Relaxed structures: P6/mmm YB2(10-10) on Pnma Cd2GeAs4(100)

8 cells of YB2(10-10) on 1 of Cd2GeAs4(100), with [2-42-3] along [010]; the film is strained by −2.7% and −4.7% in the plane and +1.4% along its normal. The learned potential PET-MAD placed the film on the substrate, for up to three pairs of terminations. DFT then relaxed up to 6 Å on each side of the interface, with the rest of the substrate held and the rest of the film rigid, and the same atoms of each slab alone.

The strained slab of P6/mmm YB2(10-10) alone (80 B and 40 Y atoms), relaxed in r2SCAN+rVV10:
120
Lattice="7.4164 0 0 0 12.7301 0 0 0 25.92" pbc="T T F"
B 6.076 0.333 6.604
B 1.441 1.924 6.605
B 4.222 3.515 6.605
B 7.004 5.107 6.605
B 2.368 6.698 6.605
B 5.149 8.289 6.605
B 0.514 9.881 6.605
B 3.295 11.472 6.605
Y 3.759 1.128 6.811
Y 6.54 2.719 6.81
Y 1.905 4.311 6.811
Y 4.687 5.902 6.81
Y 0.051 7.493 6.812
Y 2.832 9.085 6.81
Y 5.614 10.676 6.81
Y 0.978 12.267 6.812
B 6.075 0.336 8.231
B 1.44 1.927 8.231
B 4.221 3.518 8.231
B 7.002 5.109 8.231
B 2.367 6.701 8.231
B 5.148 8.292 8.231
B 0.513 9.883 8.231
B 3.295 11.474 8.231
B 0.051 1.129 9.11
B 2.832 2.72 9.111
B 5.613 4.311 9.111
B 0.978 5.903 9.111
B 3.759 7.494 9.11
B 6.54 9.085 9.111
B 1.905 10.677 9.111
B 4.686 12.268 9.111
Y 2.367 0.335 10.039
Y 5.148 1.926 10.04
Y 0.513 3.517 10.04
Y 3.294 5.109 10.039
Y 6.075 6.7 10.039
Y 1.44 8.291 10.039
Y 4.221 9.882 10.04
Y 7.003 11.474 10.039
B 0.051 1.129 11.068
B 2.832 2.72 11.068
B 5.613 4.311 11.068
B 0.978 5.903 11.068
B 3.759 7.494 11.068
B 6.54 9.085 11.068
B 1.905 10.677 11.068
B 4.686 12.268 11.068
B 6.077 0.333 11.979
B 1.441 1.925 11.979
B 4.223 3.516 11.979
B 7.004 5.107 11.979
B 2.369 6.698 11.979
B 5.15 8.29 11.979
B 0.514 9.881 11.979
B 3.296 11.472 11.979
Y 3.759 1.129 12.961
Y 6.54 2.72 12.961
Y 1.905 4.311 12.961
Y 4.686 5.903 12.961
Y 0.051 7.494 12.961
Y 2.832 9.085 12.961
Y 5.613 10.676 12.961
Y 0.978 12.268 12.961
B 6.077 0.333 13.942
B 1.441 1.924 13.942
B 4.222 3.516 13.942
B 7.004 5.107 13.942
B 2.368 6.698 13.942
B 5.15 8.29 13.942
B 0.514 9.881 13.942
B 3.295 11.472 13.942
B 0.051 1.129 14.853
B 2.833 2.72 14.853
B 5.614 4.311 14.853
B 0.979 5.902 14.853
B 3.76 7.494 14.853
B 6.541 9.085 14.853
B 1.905 10.676 14.853
B 4.687 12.267 14.853
Y 2.369 0.333 15.882
Y 5.151 1.925 15.882
Y 0.515 3.516 15.882
Y 3.297 5.107 15.882
Y 6.078 6.698 15.882
Y 1.442 8.29 15.882
Y 4.223 9.881 15.882
Y 7.005 11.472 15.882
B 0.051 1.129 16.807
B 2.832 2.721 16.807
B 5.613 4.312 16.807
B 0.978 5.903 16.807
B 3.759 7.494 16.807
B 6.54 9.086 16.807
B 1.905 10.677 16.807
B 4.686 12.268 16.807
B 6.076 0.333 17.675
B 1.44 1.924 17.675
B 4.222 3.516 17.675
B 7.003 5.107 17.675
B 2.368 6.698 17.675
B 5.149 8.289 17.675
B 0.513 9.881 17.675
B 3.295 11.472 17.675
Y 3.752 1.138 19.068
Y 6.533 2.73 19.068
Y 1.898 4.321 19.068
Y 4.679 5.912 19.068
Y 0.044 7.503 19.068
Y 2.825 9.095 19.068
Y 5.606 10.686 19.068
Y 0.971 12.277 19.068
B 6.068 0.346 19.313
B 1.433 1.937 19.313
B 4.214 3.528 19.313
B 6.995 5.12 19.313
B 2.36 6.711 19.313
B 5.141 8.302 19.313
B 0.506 9.893 19.313
B 3.287 11.485 19.313
